Relaxed crystal structures

RbSrSb (P4/nmm), no spin, relaxed in r2SCAN:
{"group": "P4/nmm", "origin": 2, "cell": {"a": 5.67, "c": 8.6}, "sites": [["Sr", "2a", 0.75, 0.25, 0], ["Rb", "2c", 0.25, 0.25, 0.6276], ["Sb", "2c", 0.25, 0.25, 0.2012]]}

KCaSb (Pnma), no spin, relaxed in r2SCAN:
{"group": "Pnma", "cell": {"a": 8.94, "b": 5.254, "c": 9.232}, "sites": [["Ca", "4c", 0.1466, 0.25, 0.0782], ["K", "4c", 0.0122, 0.25, 0.672], ["Sb", "4c", 0.292, 0.25, 0.394]]}
